Relaxed surfaces of BiMgSbO6 (P321)

Miller indices refer to the conventional cell with roughly a = 8.8 Å, c = 4.7 Å. A slab's termination, or an adsorbate's site, needn't be the most stable one. Unless it was free, the lattice is the bulk crystal's, which may come from another functional.

A (03-32) slab (18 Bi, 18 Mg, 108 O and 18 Sb atoms), relaxed in r2SCAN+rVV10:
162
Lattice="8.839 0 0 0 20.7693 0 0 0 25.6506" pbc="T T F"
O 7.113 3.107 7.236
O 7.339 12.083 7.779
O 5.786 19.573 7.935
O 0.183 5.062 8.094
O 8.609 11.832 8.183
O 5.55 1.283 8.344
O 3.592 4.988 8.256
O 6.116 5.488 8.26
Bi 6.152 17.307 8.279
O 3.126 19.11 8.271
O 8.434 19.1 8.258
Mg 7.357 0.017 8.408
O 8.83 1.362 8.649
Sb 8.59 3.313 8.576
Bi 5.494 3.45 8.56
O 6.04 7.914 8.627
O 3.218 7.965 8.646
O 5.689 15.033 8.553
O 8.691 15.023 8.62
Sb 4.266 20.58 8.621
O 2.866 1.147 8.714
O 0.174 8.099 8.669
Mg 7.822 6.526 8.787
Sb 4.575 6.607 8.75
Bi 5.985 10.028 8.778
Mg 7.185 13.886 8.768
O 2.851 14.842 8.796
O 4.533 17.085 9.695
O 1.295 3.245 9.828
O 1.574 10.453 9.828
O 7.163 3.404 9.886
O 1.379 17.311 9.923
Bi 1.608 8.322 10.044
Sb 4.361 15.124 9.986
Bi 1.214 15.175 10.047
O 7.318 17.312 10.015
O 4.162 3.293 10.125
O 4.414 10.323 10.149
Sb 8.773 18.637 10.087
Mg 2.628 4.707 10.178
O 7.523 10.122 10.173
Mg 3.082 18.38 10.241
Bi 1.518 1.193 10.296
Sb 0.012 11.579 10.296
Mg 3.028 11.858 10.302
O 1.364 12.97 10.327
O 4.546 13.129 10.38
O 7.417 20.154 10.39
O 1.377 6.234 10.542
O 7.383 12.884 10.459
O 1.45 19.889 10.46
O 4.433 20.028 10.466
O 4.326 6.134 10.599
O 7.328 6.191 10.758
O 5.775 15.148 11.442
O 2.924 15.308 11.376
O 5.879 1.638 11.591
O 8.806 1.541 11.725
O 0.17 8.273 11.711
O 2.947 8.497 11.732
O 8.648 15.306 11.69
O 3.008 1.403 11.798
O 5.828 8.437 11.798
Mg 7.433 3.096 11.852
Mg 7.033 16.7 11.918
Bi 5.989 20.336 11.862
Sb 4.372 2.836 12.029
Sb 0.018 6.346 12
Bi 5.948 13.116 12.007
Sb 4.408 9.785 12.075
O 8.626 18.179 12.054
O 2.929 4.157 12.189
Bi 5.687 6.318 12.168
O 0.041 11.109 12.198
O 3.066 11.265 12.238
O 5.794 18.251 12.234
O 5.78 4.202 12.277
O 0.083 4.384 12.273
Mg 7.532 9.534 12.271
O 2.974 18.1 12.282
O 5.924 11.048 12.371
O 1.504 13.563 13.28
O 1.375 6.36 13.417
O 7.393 6.511 13.368
O 7.486 13.346 13.413
Mg 3.113 15.077 13.379
O 4.503 20.227 13.378
O 1.36 20.409 13.374
O 4.46 13.502 13.453
Bi 1.267 18.293 13.482
O 7.348 20.454 13.462
Sb 8.792 1.006 13.622
O 4.207 6.432 13.596
Bi 1.529 11.495 13.644
Sb 8.828 14.826 13.575
Mg 2.614 7.911 13.733
Sb 4.437 18.265 13.65
Mg 3.014 0.745 13.799
Bi 1.569 4.275 13.788
O 4.387 2.3 13.926
O 7.428 2.438 13.853
O 7.366 16.114 13.918
O 1.408 16.174 13.852
O 4.59 16.338 13.939
O 4.228 9.305 13.96
O 1.46 2.204 14.059
O 1.355 9.463 14.209
O 7.343 9.303 14.275
O 2.909 18.42 14.892
O 5.796 18.377 15.109
O 8.745 18.477 15.051
O 0.014 4.583 15.184
O 5.869 4.722 15.191
O 2.964 11.726 15.192
O 2.998 4.457 15.261
O 0.126 11.482 15.271
O 5.784 11.641 15.324
Mg 7.447 12.753 15.349
Bi 5.938 2.649 15.355
Mg 7.502 6.231 15.409
Sb 4.432 13.032 15.355
O 8.582 0.549 15.525
O 8.833 14.288 15.502
O 3.104 14.489 15.478
Mg 7.048 19.903 15.472
Sb 4.353 5.974 15.564
O 2.898 7.299 15.635
Bi 5.633 9.436 15.604
Bi 6.028 16.289 15.607
O 5.799 7.3 15.727
Sb 8.781 9.487 15.664
O 2.743 0.437 15.764
O 5.715 0.597 15.823
O 5.994 14.158 15.823
O 0.114 7.526 15.956
O 7.286 2.694 16.937
O 7.27 9.769 16.855
Mg 2.766 10.725 16.882
Bi 1.565 14.583 16.873
Sb 0.155 18.004 16.9
Mg 3.402 18.085 16.863
O 4.41 2.48 17.002
Sb 8.686 4.031 17.03
O 4.271 9.588 17.03
O 4.593 16.512 16.981
O 7.638 16.646 17.004
O 1.621 16.697 17.023
Bi 1.075 0.391 17.09
Sb 4.17 0.529 17.074
O 1.269 9.578 17.097
Mg 2.937 3.825 17.243
O 1.131 2.558 17.307
O 4.014 5.511 17.393
O 7.545 5.501 17.38
Bi 1.733 7.304 17.371
O 1.697 19.123 17.39
O 8.012 19.622 17.395
O 4.19 12.779 17.468
O 4.602 19.549 17.556
O 1.366 5.038 17.716
O 2.92 12.528 17.872
O 2.693 0.734 18.414

A (10-10) slab (6 Bi, 6 Mg, 36 O and 6 Sb atoms), relaxed in r2SCAN+rVV10 with the first 23 atoms held:
54
Lattice="4.6783 0 0 0 8.839 0 0 0 29.0442" pbc="T T F"
O 3.39 1.411 11.542
O 3.39 7.385 11.469
O 3.6 4.537 11.575
O 1.078 5.794 12.301
O 1.218 8.639 12.322
O 1.078 2.928 12.505
Bi 0 1.235 13.23
Sb 0 4.419 13.23
Mg 2.339 7.06 13.23
O 3.6 2.928 13.955
O 3.46 8.639 14.138
O 3.6 5.794 14.159
O 1.288 1.411 14.918
O 1.078 4.537 14.885
O 1.288 7.385 14.992
Mg 2.339 3.099 15.516
Sb 2.358 0 15.782
Bi 0 6.012 15.988
O 3.46 1.523 16.43
O 3.39 4.462 16.679
O 3.46 7.515 16.776
O 1.218 3.096 17.338
O 1.288 0.043 17.436
O 1.771 5.839 6.972
O 0.832 0.127 7.128
O 1.126 3.084 7.295
Mg 2.122 7.581 7.833
Sb 2.252 4.448 8.117
Bi 0.139 1.539 8.322
O 3.565 5.893 8.749
O 3.296 0.089 8.941
O 3.417 3.033 8.903
O 1.211 7.523 9.686
O 1.319 4.472 9.812
O 1.209 1.538 10.09
Bi 4.665 6.012 10.482
Sb 2.331 0.002 10.672
Mg 2.346 3.097 10.947
O 1.191 5.935 17.7
Bi 0.018 1.58 18.142
Sb 2.32 4.418 18.329
Mg 2.268 7.517 18.589
O 3.435 2.981 19.105
O 3.388 5.885 19.112
O 3.587 0.063 19.17
O 1.359 4.276 20.049
O 1.038 1.37 20.06
O 1.098 7.386 20.269
Bi 4.57 5.655 20.805
Sb 4.485 0.009 20.899
Mg 2.603 2.733 20.961
O 3.738 4.207 21.834
O 3.742 7.287 21.824
O 3.489 1.241 21.877

A (10-10) slab (6 Bi, 6 Mg, 36 O and 6 Sb atoms), relaxed in r2SCAN+rVV10:
54
Lattice="4.6783 0 0 0 8.839 0 0 0 29.2075" pbc="T T F"
O 1.809 1.597 7.238
O 1.233 4.634 7.173
O 1.005 7.748 7.207
Bi 0.207 6.046 8.082
Sb 2.234 0.078 8.218
Mg 2.203 3.231 8.316
O 3.278 7.305 8.756
O 3.551 1.315 9.074
O 3.617 4.536 9.057
O 1.089 5.797 9.937
O 1.267 8.625 9.892
O 1.084 2.917 10.003
Bi 0.009 1.212 10.801
Sb 4.651 4.374 10.755
Mg 2.371 7.061 10.777
O 3.59 2.898 11.501
O 3.591 5.76 11.685
O 3.474 8.59 11.699
O 1.051 4.483 12.423
O 1.304 1.378 12.463
O 1.293 7.353 12.542
Mg 2.335 3.069 13.064
Sb 2.368 8.798 13.336
Bi 0.002 5.971 13.519
O 3.47 1.484 13.976
O 3.379 4.432 14.219
O 3.466 7.47 14.327
O 1.212 3.05 14.881
O 1.3 0.013 14.989
O 1.208 5.904 15.231
Bi 4.676 1.551 15.689
Sb 2.31 4.379 15.871
Mg 2.344 7.488 16.144
O 3.385 2.933 16.666
O 3.375 5.798 16.744
O 3.627 0.064 16.785
O 1.087 1.341 17.523
O 1.204 4.17 17.509
O 1.089 7.318 17.706
Mg 2.307 2.641 18.431
Bi 4.669 5.632 18.406
Sb 0.027 8.793 18.452
O 3.595 7.337 19.205
O 3.589 1.378 19.271
O 3.411 4.206 19.316
O 1.127 5.734 20.134
O 1.062 0.116 20.151
O 1.4 2.886 20.452
Mg 2.476 7.651 20.892
Sb 2.444 4.498 20.99
Bi 4.472 1.626 21.125
O 3.445 0.215 22.035
O 3.673 3.329 22
O 2.87 6.016 21.969

A (03-32) slab (27 Bi, 27 Mg, 162 O and 27 Sb atoms), relaxed in r2SCAN+rVV10 with the first 85 atoms held:
243
Lattice="8.839 0 0 0 20.7693 0 0 0 30.8234" pbc="T T F"
O 5.943 11.02 12.351
O 2.928 18.094 12.403
O 7.347 6.517 13.248
O 1.523 13.591 13.299
O 1.374 6.366 13.386
O 4.537 20.236 13.364
O 7.385 20.457 13.447
O 4.22 6.476 13.474
Bi 1.592 11.517 13.548
O 7.515 13.336 13.533
O 4.462 13.455 13.519
Mg 3.099 15.022 13.508
O 1.411 20.403 13.497
Sb 0 0.993 13.701
Mg 2.64 7.903 13.687
Sb 0 14.814 13.674
Bi 1.235 18.288 13.687
Sb 4.419 18.288 13.687
O 7.515 2.471 13.842
Bi 1.592 4.29 13.827
Mg 3.099 0.785 13.867
O 4.462 2.352 13.855
O 4.22 9.331 13.9
O 7.385 16.119 13.928
O 1.411 16.173 13.878
O 1.374 9.441 13.989
O 4.537 16.34 14.011
O 1.523 2.216 14.076
O 7.347 9.29 14.127
O 5.943 4.787 15.024
O 2.928 18.482 14.972
O 0.118 11.432 15.088
O 5.794 18.331 15.11
O 0.043 4.651 15.244
Mg 7.519 6.218 15.233
O 5.831 11.599 15.221
O 2.966 11.653 15.171
O 8.639 18.442 15.199
Bi 6.012 2.713 15.272
O 3.096 4.532 15.257
Sb 4.419 6.01 15.398
Sb 0 9.484 15.412
Bi 5.655 9.484 15.412
Sb 4.419 12.958 15.426
Mg 7.06 19.869 15.412
O 8.639 0.527 15.625
O 5.831 7.37 15.603
Mg 7.519 12.75 15.591
O 0.043 14.318 15.58
O 3.096 14.437 15.566
Bi 6.012 16.255 15.551
O 5.794 0.637 15.713
O 2.966 7.315 15.652
O 0.118 7.536 15.735
O 5.943 14.182 15.8
O 2.928 0.487 15.851
O 7.347 9.678 16.696
O 1.523 16.752 16.748
O 4.537 2.628 16.812
O 1.374 9.527 16.834
O 1.411 2.795 16.945
O 7.385 2.849 16.895
O 4.22 9.638 16.923
Bi 1.592 14.678 16.997
O 7.515 16.497 16.982
O 4.462 16.616 16.968
Mg 3.099 18.183 16.957
Bi 1.235 0.68 17.136
Sb 4.419 0.68 17.136
Sb 0 4.154 17.15
Mg 2.64 11.065 17.136
Sb 0 17.975 17.122
Mg 3.099 3.946 17.315
O 4.462 5.514 17.304
O 7.515 5.633 17.29
Bi 1.592 7.451 17.275
O 4.22 12.492 17.349
O 1.411 19.335 17.327
O 1.374 12.602 17.438
O 7.385 19.28 17.377
O 1.523 5.378 17.524
O 4.537 19.501 17.46
O 7.347 12.452 17.576
O 2.928 0.874 18.421
O 5.943 7.948 18.472
O 7.156 3.034 7.209
O 7.248 12.091 7.819
O 5.804 19.544 7.963
O 0.199 5.017 8.051
O 3.547 4.987 8.191
O 6.102 5.43 8.197
O 8.572 12.042 8.191
O 5.56 1.237 8.341
O 3.136 19.051 8.333
O 8.477 19.055 8.334
Bi 6.185 17.284 8.358
Mg 7.388 20.737 8.433
Bi 5.527 3.395 8.524
O 6.045 7.857 8.533
Sb 8.621 3.268 8.551
Sb 4.554 6.58 8.645
O 3.228 7.979 8.584
O 0.169 8.076 8.6
O 5.713 15.042 8.635
Sb 4.271 20.534 8.643
O 2.876 1.105 8.734
O 0.017 1.318 8.668
Mg 7.828 6.488 8.7
Bi 6.028 10 8.685
O 8.716 15.034 8.71
Mg 7.205 13.886 8.828
O 2.879 14.847 8.891
O 1.585 10.463 9.749
O 1.301 3.224 9.83
O 4.566 17.087 9.783
O 7.188 3.37 9.855
Bi 1.607 8.324 9.968
O 1.415 17.293 10.002
O 4.162 3.29 10.076
Mg 2.632 4.697 10.133
O 7.548 10.134 10.097
O 4.454 10.342 10.056
Sb 4.392 15.123 10.086
O 7.359 17.295 10.09
Mg 3.073 11.88 10.222
Bi 1.245 15.169 10.159
Sb 8.816 18.619 10.177
Bi 1.534 1.174 10.327
Sb 0.03 11.602 10.251
O 1.404 12.966 10.337
O 4.592 13.139 10.447
Mg 3.103 18.368 10.355
O 7.447 20.135 10.417
O 4.312 6.125 10.506
O 1.4 6.228 10.494
O 7.408 12.897 10.523
O 1.483 19.878 10.523
O 4.454 20.009 10.493
O 7.363 6.161 10.665
O 5.804 15.151 11.535
O 2.962 15.304 11.476
O 5.906 1.631 11.567
O 0.171 8.252 11.631
O 5.833 8.432 11.704
O 2.968 8.501 11.66
O 3.035 1.395 11.803
O 0.015 1.515 11.779
Mg 7.474 3.063 11.824
O 8.663 15.272 11.762
Sb 0.037 6.325 11.936
Bi 6.014 20.327 11.871
Sb 4.387 2.838 11.974
Bi 5.696 6.305 12.022
Sb 4.427 9.788 11.972
Mg 7.073 16.703 11.979
Mg 7.548 9.542 12.14
O 0.078 11.107 12.137
O 3.113 11.275 12.149
Bi 5.994 13.115 12.096
O 8.665 18.179 12.149
O 2.937 4.161 12.188
O 5.805 4.205 12.184
O 0.1 4.38 12.286
O 5.79 18.238 12.274
O 5.79 0.73 18.55
O 0.1 14.589 18.537
O 2.937 14.807 18.635
O 5.805 14.763 18.639
O 8.665 0.789 18.674
Bi 5.994 5.854 18.727
O 3.113 7.694 18.674
O 0.078 7.861 18.687
Mg 7.548 9.426 18.683
Mg 7.073 2.266 18.844
Bi 5.696 12.663 18.802
Sb 4.387 16.13 18.85
Sb 4.427 9.181 18.851
Sb 0.037 12.643 18.888
Mg 7.474 15.905 19
O 0.015 17.454 19.044
O 3.035 17.573 19.021
Bi 6.014 19.411 18.953
O 8.663 3.696 19.061
O 5.833 10.536 19.12
O 2.968 10.468 19.163
O 0.171 10.716 19.193
O 2.962 3.664 19.348
O 5.804 3.817 19.288
O 5.906 17.338 19.257
O 7.363 12.807 20.159
O 7.408 6.071 20.3
O 1.4 12.741 20.33
O 4.312 12.844 20.317
O 4.454 19.728 20.331
O 1.483 19.86 20.301
O 4.592 5.829 20.376
O 7.447 19.603 20.407
Mg 3.103 0.6 20.469
O 1.404 6.002 20.486
Bi 1.534 17.795 20.496
Sb 8.816 0.349 20.646
Mg 3.073 7.088 20.601
Sb 0.03 7.366 20.572
O 7.359 1.673 20.733
Bi 1.245 3.799 20.665
Sb 4.392 3.845 20.738
O 7.548 8.834 20.726
Mg 2.632 14.271 20.69
O 4.162 15.678 20.747
O 1.415 1.675 20.821
O 4.454 8.626 20.767
Bi 1.607 10.644 20.855
O 4.566 1.881 21.04
O 7.188 15.598 20.969
O 1.301 15.744 20.993
O 1.585 8.505 21.074
O 2.879 4.122 21.933
Mg 7.205 5.083 21.995
O 8.716 3.935 22.113
Bi 6.028 8.969 22.138
Mg 7.828 12.48 22.123
O 2.876 17.864 22.09
O 5.713 3.926 22.188
O 0.169 10.893 22.224
O 3.228 10.99 22.24
Sb 4.554 12.388 22.178
O 0.017 17.651 22.155
Sb 4.271 19.204 22.18
O 6.045 11.111 22.29
Bi 5.527 15.574 22.3
Sb 8.621 15.7 22.273
Mg 7.388 19 22.391
Bi 6.185 1.684 22.465
O 5.56 17.731 22.482
O 3.136 20.687 22.49
O 8.477 20.682 22.49
O 8.572 6.927 22.632
O 6.102 13.538 22.627
O 3.547 13.981 22.632
O 0.199 13.952 22.772
O 5.804 20.194 22.861
O 7.248 6.878 23.004
O 7.156 15.934 23.614
